Relaxed structures from a DFT study of ZrCl4 adsorbed on fluorinated wurtzite ZnO(10-10), with 11.9 F per nm²

They can include metastable forms and reference structures, such as a clean host or a free molecule. Learned potentials proposed many of the starting structures, and made any amorphous part.

A slab (Cl4F32O48Zn64Zr), relaxed in r2SCAN+rVV10 with the first 72 atoms held:
149
Lattice="12.9027 0 0 0 10.3924 0 0 0 34" pbc="T T F"
F 0.228 5.084 5
F 6.679 5.086 5.002
F 0.231 10.291 5
F 6.679 10.28 5.001
F 3.348 4.795 5.56
F 9.8 4.792 5.567
F 3.35 9.99 5.565
F 9.803 9.985 5.575
Zn 5.143 0.086 6.165
Zn 11.598 0.092 6.163
Zn 5.142 5.278 6.165
Zn 11.596 5.282 6.166
Zn 1.609 5.006 6.352
Zn 8.059 5.004 6.354
Zn 1.609 10.204 6.354
Zn 8.057 10.197 6.355
O 4.894 1.881 6.752
O 11.345 1.885 6.753
O 4.891 7.072 6.755
O 11.343 7.074 6.755
F 1.657 1.815 6.924
F 8.106 1.809 6.923
F 1.655 7.01 6.924
F 8.105 7.008 6.924
Zn 6.365 2.623 7.646
Zn 12.816 2.628 7.646
O 0.067 4.546 7.565
O 6.515 4.541 7.564
Zn 6.362 7.818 7.645
Zn 12.815 7.821 7.645
O 0.065 9.74 7.562
O 6.511 9.736 7.564
Zn 3.394 2.386 7.68
Zn 9.843 2.387 7.68
Zn 3.392 7.582 7.68
Zn 9.842 7.583 7.68
F 2.96 4.326 7.984
F 9.396 4.321 7.989
F 2.952 9.521 7.987
F 9.393 9.515 7.994
Zn 0.012 5.168 9.414
Zn 6.463 5.165 9.413
Zn 0.011 10.362 9.412
Zn 6.462 10.361 9.413
O 0.015 1.943 9.505
O 6.466 1.941 9.506
O 0.015 7.141 9.506
O 6.466 7.138 9.506
O 3.229 1.921 9.574
O 9.68 1.92 9.573
O 3.228 7.118 9.574
O 9.68 7.115 9.574
Zn 3.212 5.186 9.766
Zn 9.664 5.185 9.766
Zn 3.213 10.382 9.767
Zn 9.664 10.382 9.767
Zn 1.595 2.583 10.441
Zn 4.875 2.57 10.447
Zn 8.046 2.583 10.441
Zn 11.327 2.569 10.447
Zn 1.595 7.781 10.441
Zn 4.876 7.765 10.447
Zn 8.047 7.78 10.441
Zn 11.326 7.766 10.447
O 1.552 4.545 10.519
O 4.884 4.542 10.481
O 8.002 4.544 10.52
O 11.336 4.541 10.481
O 1.551 9.742 10.519
O 4.884 9.737 10.481
O 8.002 9.741 10.52
O 11.336 9.738 10.481
Zn 4.856 0.037 12.315
Zn 11.331 0.027 12.319
O 1.579 1.973 12.341
O 8.033 1.957 12.348
O 11.374 1.985 12.338
O 1.539 7.129 12.295
O 4.905 7.12 12.297
O 11.318 7.118 12.293
O 7.997 7.157 12.343
Zn 1.577 0.01 12.373
O 4.873 2.003 12.371
Zn 4.901 5.149 12.361
Zn 11.299 5.146 12.38
Zn 1.561 5.16 12.372
Zn 8.025 5.182 12.394
Zn 8.024 10.38 12.377
Zn 3.227 7.709 13.014
Zn 9.668 7.813 13.014
Zn 9.691 2.574 13.099
O 3.228 9.659 13.135
Zn 3.211 2.693 13.155
O 3.234 4.629 13.242
O 9.712 9.748 13.233
O 9.653 4.508 13.313
O 12.879 4.558 13.322
Zn 12.889 7.733 13.329
O 12.875 9.719 13.277
O 6.415 9.768 13.259
Zn 0.053 2.591 13.45
O 6.472 4.545 13.352
Zn 6.417 7.797 13.404
Zn 6.472 2.586 13.455
F 3.035 1.545 14.795
F 9.911 7.044 14.823
F 10.015 1.639 14.878
F 3.084 7.093 14.881
Zn 3.456 9.984 15.013
Zn 12.753 10.267 15.101
Zn 6.36 10.373 15.12
F 1.651 3.671 15.181
Zn 9.742 4.952 15.232
Zn 0.157 5.235 15.191
Zn 6.138 5.315 15.152
O 0.007 7.239 15.208
O 6.194 7.236 15.242
Zn 9.741 10.078 15.165
O 12.821 1.798 15.312
O 6.581 1.898 15.292
Zn 3.163 5.041 15.262
F 8.034 9.197 15.414
F 1.632 9.57 15.714
O 4.755 4.339 15.903
O 11.444 4.72 16.035
F 8.008 5.44 15.969
Zn 11.339 2.834 16.174
O 11.291 9.603 16.227
O 4.882 9.88 16.155
Zn 1.616 2.014 16.308
Zn 11.323 7.414 16.323
Zn 7.834 7.422 16.495
Zn 1.553 7.616 16.48
Zn 5.001 2.585 16.551
F 9.3 3.315 16.573
F 1.694 5.634 16.555
Zn 5.011 8.04 16.692
Zn 7.838 2.14 16.794
F 3.239 2.216 17.267
F 9.627 7.518 17.275
F 3.233 7.818 17.395
Cl 8.814 0.263 17.736
F 11.26 1.833 17.876
F 6.366 2.534 17.927
F 6.522 7.71 17.862
Zr 11.46 10.251 18.157
Cl 0.907 0.65 18.267
Cl 12.723 7.879 18.258
Cl 10.795 9.757 20.339

A slab (Cl4F32O48Zn64Zr), relaxed in r2SCAN+rVV10 with the first 72 atoms held:
149
Lattice="12.9027 0 0 0 10.3924 0 0 0 34" pbc="T T F"
F 0.228 5.084 5
F 6.679 5.086 5.002
F 0.231 10.291 5
F 6.679 10.28 5.001
F 3.348 4.795 5.56
F 9.8 4.792 5.567
F 3.35 9.99 5.565
F 9.803 9.985 5.575
Zn 5.143 0.086 6.165
Zn 11.598 0.092 6.163
Zn 5.142 5.278 6.165
Zn 11.596 5.282 6.166
Zn 1.609 5.006 6.352
Zn 8.059 5.004 6.354
Zn 1.609 10.204 6.354
Zn 8.057 10.197 6.355
O 4.894 1.881 6.752
O 11.345 1.885 6.753
O 4.891 7.072 6.755
O 11.343 7.074 6.755
F 1.657 1.815 6.924
F 8.106 1.809 6.923
F 1.655 7.01 6.924
F 8.105 7.008 6.924
Zn 6.365 2.623 7.646
Zn 12.816 2.628 7.646
O 0.067 4.546 7.565
O 6.515 4.541 7.564
Zn 6.362 7.818 7.645
Zn 12.815 7.821 7.645
O 0.065 9.74 7.562
O 6.511 9.736 7.564
Zn 3.394 2.386 7.68
Zn 9.843 2.387 7.68
Zn 3.392 7.582 7.68
Zn 9.842 7.583 7.68
F 2.96 4.326 7.984
F 9.396 4.321 7.989
F 2.952 9.521 7.987
F 9.393 9.515 7.994
Zn 0.012 5.168 9.414
Zn 6.463 5.165 9.413
Zn 0.011 10.362 9.412
Zn 6.462 10.361 9.413
O 0.015 1.943 9.505
O 6.466 1.941 9.506
O 0.015 7.141 9.506
O 6.466 7.138 9.506
O 3.229 1.921 9.574
O 9.68 1.92 9.573
O 3.228 7.118 9.574
O 9.68 7.115 9.574
Zn 3.212 5.186 9.766
Zn 9.664 5.185 9.766
Zn 3.213 10.382 9.767
Zn 9.664 10.382 9.767
Zn 1.595 2.583 10.441
Zn 4.875 2.57 10.447
Zn 8.046 2.583 10.441
Zn 11.327 2.569 10.447
Zn 1.595 7.781 10.441
Zn 4.876 7.765 10.447
Zn 8.047 7.78 10.441
Zn 11.326 7.766 10.447
O 1.552 4.545 10.519
O 4.884 4.542 10.481
O 8.002 4.544 10.52
O 11.336 4.541 10.481
O 1.551 9.742 10.519
O 4.884 9.737 10.481
O 8.002 9.741 10.52
O 11.336 9.738 10.481
Zn 1.589 0.034 12.347
O 8.014 1.895 12.323
O 11.406 1.941 12.32
O 1.568 1.999 12.319
O 4.873 1.961 12.311
Zn 4.878 5.191 12.341
Zn 11.327 5.218 12.328
O 1.523 7.164 12.313
O 4.879 7.157 12.346
O 8.006 7.166 12.34
Zn 4.936 10.39 12.318
Zn 1.522 5.206 12.38
Zn 8.002 5.2 12.38
O 11.298 7.182 12.376
Zn 8.047 10.305 12.414
Zn 11.347 10.353 12.355
Zn 9.69 2.503 12.994
Zn 3.204 7.829 13.013
Zn 3.24 2.648 13.052
O 9.691 4.456 13.109
O 3.251 9.765 13.148
O 3.188 4.582 13.212
Zn 9.624 7.795 13.2
O 6.431 4.496 13.267
O 0.036 9.703 13.265
O 6.432 9.735 13.31
O 9.748 9.759 13.312
Zn 6.451 2.529 13.402
Zn 0.026 2.682 13.359
O 12.85 4.659 13.442
Zn 12.9 7.741 13.442
Zn 6.457 7.762 13.497
F 2.849 7 14.806
F 3.117 1.827 14.859
F 9.912 2.055 14.931
F 9.45 6.645 14.881
Zn 0.097 0.048 15.024
Zn 9.81 4.692 15.001
Zn 3.606 10.258 14.989
Zn 3.308 5.083 15.104
Zn 6.24 5.055 15.148
F 8.071 8.886 15.093
O 6.323 1.905 15.221
O 0.207 2 15.178
Zn 6.549 10.351 15.25
Zn 12.694 5.361 15.315
O 6.38 6.945 15.28
Zn 9.713 10.017 15.316
O 0 7.292 15.39
F 8.031 4.121 15.609
F 1.825 9.695 15.634
F 1.558 4.545 15.946
O 4.725 4.409 16.039
O 4.967 9.68 16.051
O 11.427 10.285 16.108
O 11.258 4.372 16.179
Zn 11.424 1.915 16.3
Zn 1.587 2.535 16.401
Zn 8.063 7.373 16.439
Zn 1.687 7.795 16.434
F 8.332 0.495 16.461
Zn 7.808 2.353 16.566
Zn 4.937 2.589 16.558
Zn 5.16 7.871 16.616
Zn 11.769 8.37 16.805
F 9.854 8.256 16.874
F 3.371 7.367 17.236
F 3.169 2.216 17.351
F 9.7 2.688 17.484
F 6.744 7.963 17.731
F 0.538 8.758 17.669
F 6.417 2.603 17.844
Cl 8.64 5.62 18.07
Cl 12.758 2.564 18.186
Zr 10.738 4.383 18.2
Cl 12.162 6.326 18.465
Cl 10.566 3.752 20.457

A slab (Cl4F32O48Zn64Zr), relaxed in r2SCAN+rVV10 with the first 72 atoms held:
149
Lattice="12.9027 0 0 0 10.3924 0 0 0 34" pbc="T T F"
F 0.228 5.084 5
F 6.679 5.086 5.002
F 0.231 10.291 5
F 6.679 10.28 5.001
F 3.348 4.795 5.56
F 9.8 4.792 5.567
F 3.35 9.99 5.565
F 9.803 9.985 5.575
Zn 5.143 0.086 6.165
Zn 11.598 0.092 6.163
Zn 5.142 5.278 6.165
Zn 11.596 5.282 6.166
Zn 1.609 5.006 6.352
Zn 8.059 5.004 6.354
Zn 1.609 10.204 6.354
Zn 8.057 10.197 6.355
O 4.894 1.881 6.752
O 11.345 1.885 6.753
O 4.891 7.072 6.755
O 11.343 7.074 6.755
F 1.657 1.815 6.924
F 8.106 1.809 6.923
F 1.655 7.01 6.924
F 8.105 7.008 6.924
Zn 6.365 2.623 7.646
Zn 12.816 2.628 7.646
O 0.067 4.546 7.565
O 6.515 4.541 7.564
Zn 6.362 7.818 7.645
Zn 12.815 7.821 7.645
O 0.065 9.74 7.562
O 6.511 9.736 7.564
Zn 3.394 2.386 7.68
Zn 9.843 2.387 7.68
Zn 3.392 7.582 7.68
Zn 9.842 7.583 7.68
F 2.96 4.326 7.984
F 9.396 4.321 7.989
F 2.952 9.521 7.987
F 9.393 9.515 7.994
Zn 0.012 5.168 9.414
Zn 6.463 5.165 9.413
Zn 0.011 10.362 9.412
Zn 6.462 10.361 9.413
O 0.015 1.943 9.505
O 6.466 1.941 9.506
O 0.015 7.141 9.506
O 6.466 7.138 9.506
O 3.229 1.921 9.574
O 9.68 1.92 9.573
O 3.228 7.118 9.574
O 9.68 7.115 9.574
Zn 3.212 5.186 9.766
Zn 9.664 5.185 9.766
Zn 3.213 10.382 9.767
Zn 9.664 10.382 9.767
Zn 1.595 2.583 10.441
Zn 4.875 2.57 10.447
Zn 8.046 2.583 10.441
Zn 11.327 2.569 10.447
Zn 1.595 7.781 10.441
Zn 4.876 7.765 10.447
Zn 8.047 7.78 10.441
Zn 11.326 7.766 10.447
O 1.552 4.545 10.519
O 4.884 4.542 10.481
O 8.002 4.544 10.52
O 11.336 4.541 10.481
O 1.551 9.742 10.519
O 4.884 9.737 10.481
O 8.002 9.741 10.52
O 11.336 9.738 10.481
Zn 1.613 0.031 12.343
O 8.013 1.904 12.315
O 1.586 1.995 12.325
O 4.868 1.958 12.309
O 11.405 1.956 12.332
Zn 4.907 5.19 12.34
Zn 11.3 5.217 12.337
O 1.525 7.157 12.307
O 4.878 7.158 12.35
O 8.012 7.165 12.342
Zn 4.908 10.387 12.323
Zn 11.361 10.365 12.347
Zn 1.546 5.199 12.375
Zn 8.024 5.202 12.389
O 11.278 7.181 12.375
Zn 8.038 10.314 12.403
Zn 9.683 2.528 12.989
Zn 3.2 7.806 13.035
Zn 3.249 2.639 13.091
O 9.688 4.469 13.187
O 3.218 4.577 13.202
Zn 9.614 7.811 13.221
O 0.052 9.693 13.237
O 3.246 9.743 13.186
O 6.455 4.495 13.285
O 6.419 9.752 13.303
O 9.749 9.784 13.267
Zn 6.45 2.527 13.387
Zn 0.043 2.688 13.351
O 12.856 4.655 13.396
Zn 12.892 7.734 13.416
Zn 6.463 7.771 13.493
F 2.774 6.986 14.821
F 3.168 1.77 14.886
F 9.764 2.075 14.934
F 9.517 6.635 14.938
Zn 0.147 0.045 14.984
F 8.109 8.814 14.967
Zn 9.816 4.67 15.112
Zn 3.349 5.109 15.087
Zn 3.579 10.17 15.051
O 0.236 1.981 15.171
O 6.312 1.954 15.22
Zn 6.263 5.034 15.167
Zn 6.5 10.38 15.213
Zn 12.724 5.348 15.256
O 6.393 6.93 15.261
Zn 9.659 10.088 15.254
O 12.836 7.288 15.364
F 1.799 9.635 15.72
F 8.045 4.222 15.849
F 1.59 4.466 15.782
O 11.411 10.343 15.975
O 11.368 4.235 16.128
O 4.732 4.436 16.07
O 4.993 9.625 16.071
Zn 11.42 1.975 16.199
F 8.185 0.412 16.375
Zn 1.578 2.534 16.404
Zn 8.113 7.375 16.382
Zn 1.597 7.707 16.549
Zn 7.772 2.335 16.599
Zn 4.895 2.603 16.558
Zn 5.199 7.814 16.637
Zn 11.696 8.459 16.613
F 9.803 8.41 16.845
F 3.366 7.395 17.234
F 3.128 2.242 17.385
F 0.341 8.693 17.69
F 12.849 2.788 17.773
F 6.807 7.689 17.75
F 6.345 2.506 17.861
Cl 9.825 2.286 17.956
Zr 11.499 4.338 18.247
Cl 9.558 5.82 18.153
Cl 0.473 5.855 18.255
Cl 11.442 3.865 20.544

A slab (Cl4F32O48Zn64Zr), relaxed in r2SCAN+rVV10 with the first 72 atoms held:
149
Lattice="12.9027 0 0 0 10.3924 0 0 0 34" pbc="T T F"
F 0.228 5.084 5
F 6.679 5.086 5.002
F 0.231 10.291 5
F 6.679 10.28 5.001
F 3.348 4.795 5.56
F 9.8 4.792 5.567
F 3.35 9.99 5.565
F 9.803 9.985 5.575
Zn 5.143 0.086 6.165
Zn 11.598 0.092 6.163
Zn 5.142 5.278 6.165
Zn 11.596 5.282 6.166
Zn 1.609 5.006 6.352
Zn 8.059 5.004 6.354
Zn 1.609 10.204 6.354
Zn 8.057 10.197 6.355
O 4.894 1.881 6.752
O 11.345 1.885 6.753
O 4.891 7.072 6.755
O 11.343 7.074 6.755
F 1.657 1.815 6.924
F 8.106 1.809 6.923
F 1.655 7.01 6.924
F 8.105 7.008 6.924
Zn 6.365 2.623 7.646
Zn 12.816 2.628 7.646
O 0.067 4.546 7.565
O 6.515 4.541 7.564
Zn 6.362 7.818 7.645
Zn 12.815 7.821 7.645
O 0.065 9.74 7.562
O 6.511 9.736 7.564
Zn 3.394 2.386 7.68
Zn 9.843 2.387 7.68
Zn 3.392 7.582 7.68
Zn 9.842 7.583 7.68
F 2.96 4.326 7.984
F 9.396 4.321 7.989
F 2.952 9.521 7.987
F 9.393 9.515 7.994
Zn 0.012 5.168 9.414
Zn 6.463 5.165 9.413
Zn 0.011 10.362 9.412
Zn 6.462 10.361 9.413
O 0.015 1.943 9.505
O 6.466 1.941 9.506
O 0.015 7.141 9.506
O 6.466 7.138 9.506
O 3.229 1.921 9.574
O 9.68 1.92 9.573
O 3.228 7.118 9.574
O 9.68 7.115 9.574
Zn 3.212 5.186 9.766
Zn 9.664 5.185 9.766
Zn 3.213 10.382 9.767
Zn 9.664 10.382 9.767
Zn 1.595 2.583 10.441
Zn 4.875 2.57 10.447
Zn 8.046 2.583 10.441
Zn 11.327 2.569 10.447
Zn 1.595 7.781 10.441
Zn 4.876 7.765 10.447
Zn 8.047 7.78 10.441
Zn 11.326 7.766 10.447
O 1.552 4.545 10.519
O 4.884 4.542 10.481
O 8.002 4.544 10.52
O 11.336 4.541 10.481
O 1.551 9.742 10.519
O 4.884 9.737 10.481
O 8.002 9.741 10.52
O 11.336 9.738 10.481
Zn 4.955 0.027 12.319
Zn 11.278 0.014 12.343
O 1.549 1.939 12.315
O 11.282 1.979 12.348
Zn 11.367 5.189 12.329
O 4.875 7.136 12.322
O 1.562 7.165 12.311
O 8.004 7.159 12.334
O 11.364 7.165 12.324
Zn 8.052 0.004 12.4
O 4.915 1.989 12.353
O 8.03 1.963 12.351
Zn 1.585 5.202 12.358
Zn 4.878 5.159 12.351
Zn 7.998 5.174 12.379
Zn 1.561 10.371 12.362
Zn 3.228 7.818 13.046
Zn 9.677 7.775 13.039
Zn 3.22 2.569 13.06
O 3.271 9.76 13.136
Zn 9.64 2.645 13.229
O 3.209 4.508 13.209
O 9.716 4.643 13.16
O 0.029 4.491 13.261
O 9.692 9.711 13.305
O 12.86 9.749 13.289
O 6.468 9.752 13.336
Zn 12.888 2.53 13.384
O 6.425 4.589 13.361
Zn 0.018 7.776 13.384
Zn 6.437 7.783 13.388
Zn 6.499 2.602 13.512
F 8.361 3.307 14.829
F 2.962 6.889 14.801
F 2.941 1.754 14.883
F 9.811 7.147 14.939
F 10.205 1.562 14.996
Zn 3.438 10.209 15.015
Zn 12.884 0.04 15.101
Zn 3.304 4.924 15.109
Zn 9.581 4.975 15.107
Zn 12.795 5.077 15.089
Zn 6.234 5.309 15.198
O 0.065 7.019 15.207
O 6.315 7.26 15.25
Zn 9.893 10.004 15.242
Zn 6.322 10.312 15.221
O 6.253 1.845 15.32
O 12.893 1.972 15.29
F 1.698 9.343 15.414
F 1.581 4.354 15.941
F 8.104 9.542 15.882
O 4.805 4.432 16.037
O 11.211 4.661 15.986
O 11.529 9.463 16.137
F 8.006 5.435 16.203
O 4.782 9.742 16.158
Zn 11.412 7.408 16.334
Zn 1.59 7.559 16.338
Zn 11.14 2.798 16.417
Zn 1.412 2.296 16.545
Zn 7.67 2.498 16.553
Zn 4.854 2.612 16.623
Zn 7.813 7.483 16.597
Zn 4.956 7.916 16.655
F 9.346 2.903 17.249
F 3.233 7.294 17.269
F 0.839 0.248 17.376
F 3.086 2.277 17.39
F 10.121 0.482 17.73
F 6.319 2.546 17.901
Cl 9.719 7.507 17.882
F 6.405 7.674 17.899
Zr 11.899 10.213 18.107
Cl 0.192 7.78 18.224
Cl 12.37 2.427 18.365
Cl 11.657 9.854 20.409

A slab (F32O48Zn64), relaxed in r2SCAN+rVV10 with the first 72 atoms held:
144
Lattice="12.9027 0 0 0 10.3924 0 0 0 30" pbc="T T F"
F 0.228 5.084 5
F 6.679 5.086 5.002
F 0.231 10.291 5
F 6.679 10.28 5.001
F 3.348 4.795 5.56
F 9.8 4.792 5.567
F 3.35 9.99 5.565
F 9.803 9.985 5.575
Zn 5.143 0.086 6.165
Zn 11.598 0.092 6.163
Zn 5.142 5.278 6.165
Zn 11.596 5.282 6.166
Zn 1.609 5.006 6.352
Zn 8.059 5.004 6.354
Zn 1.609 10.204 6.354
Zn 8.057 10.197 6.355
O 4.894 1.881 6.752
O 11.345 1.885 6.753
O 4.891 7.072 6.755
O 11.343 7.074 6.755
F 1.657 1.815 6.924
F 8.106 1.809 6.923
F 1.655 7.01 6.924
F 8.105 7.008 6.924
Zn 6.365 2.623 7.646
Zn 12.816 2.628 7.646
O 0.067 4.546 7.565
O 6.515 4.541 7.564
Zn 6.362 7.818 7.645
Zn 12.815 7.821 7.645
O 0.065 9.74 7.562
O 6.511 9.736 7.564
Zn 3.394 2.386 7.68
Zn 9.843 2.387 7.68
Zn 3.392 7.582 7.68
Zn 9.842 7.583 7.68
F 2.96 4.326 7.984
F 9.396 4.321 7.989
F 2.952 9.521 7.987
F 9.393 9.515 7.994
Zn 0.012 5.168 9.414
Zn 6.463 5.165 9.413
Zn 0.011 10.362 9.412
Zn 6.462 10.361 9.413
O 0.015 1.943 9.505
O 6.466 1.941 9.506
O 0.015 7.141 9.506
O 6.466 7.138 9.506
O 3.229 1.921 9.574
O 9.68 1.92 9.573
O 3.228 7.118 9.574
O 9.68 7.115 9.574
Zn 3.212 5.186 9.766
Zn 9.664 5.185 9.766
Zn 3.213 10.382 9.767
Zn 9.664 10.382 9.767
Zn 1.595 2.583 10.441
Zn 4.875 2.57 10.447
Zn 8.046 2.583 10.441
Zn 11.327 2.569 10.447
Zn 1.595 7.781 10.441
Zn 4.876 7.765 10.447
Zn 8.047 7.78 10.441
Zn 11.326 7.766 10.447
O 1.552 4.545 10.519
O 4.884 4.542 10.481
O 8.002 4.544 10.52
O 11.336 4.541 10.481
O 1.551 9.742 10.519
O 4.884 9.737 10.481
O 8.002 9.741 10.52
O 11.336 9.738 10.481
Zn 11.347 0.01 12.339
O 4.892 1.971 12.306
O 8.02 1.95 12.305
O 11.383 1.974 12.345
Zn 4.921 5.174 12.342
O 1.535 7.134 12.322
O 11.329 7.135 12.327
O 4.925 7.151 12.322
O 8.003 7.159 12.328
Zn 1.557 0.012 12.378
Zn 4.872 0.008 12.353
O 1.577 1.972 12.359
Zn 1.564 5.152 12.383
Zn 8.001 5.192 12.373
Zn 11.342 5.155 12.353
Zn 7.982 10.385 12.371
Zn 9.684 2.573 13.035
Zn 3.233 7.771 12.979
Zn 9.663 7.836 13.005
Zn 3.231 2.633 13.164
O 9.665 4.519 13.197
O 3.261 4.601 13.169
O 3.207 9.703 13.195
O 9.672 9.766 13.211
O 6.464 4.536 13.344
O 6.432 9.733 13.335
O 12.889 9.716 13.319
Zn 6.455 2.561 13.394
O 12.889 4.57 13.377
Zn 6.453 7.767 13.445
Zn 12.893 7.755 13.372
Zn 0.05 2.572 13.516
F 3.823 1.602 14.777
F 3.157 7.018 14.818
F 9.685 6.962 14.817
F 9.583 1.819 14.875
F 1.887 3.32 14.97
Zn 3.208 4.878 15.14
Zn 9.78 4.903 15.081
Zn 3.405 10.071 15.1
Zn 9.753 10.254 15.107
Zn 6.339 0.025 15.194
O 6.609 1.918 15.22
Zn 6.231 5.168 15.203
Zn 12.836 5.186 15.242
Zn 12.683 10.275 15.191
O 12.716 1.795 15.327
O 6.482 7.085 15.281
O 12.841 7.207 15.313
F 1.617 9.566 15.834
F 8.055 4.473 15.933
F 8.078 9.531 15.899
O 4.76 4.368 16.02
O 11.286 4.529 16.076
O 4.897 9.624 16.084
O 11.18 9.577 16.083
Zn 1.679 7.476 16.185
Zn 11.15 7.698 16.183
F 1.627 5.419 16.309
Zn 1.362 2.246 16.543
Zn 4.909 2.514 16.466
Zn 7.887 2.481 16.57
Zn 11.388 2.685 16.608
Zn 7.893 7.562 16.551
Zn 5.033 7.84 16.674
F 3.107 1.946 17.189
F 9.613 2.3 17.342
F 9.618 7.26 17.29
F 3.198 7.575 17.323
F 6.374 2.416 17.771
F 0.018 2.626 17.84
F 6.51 7.576 17.893
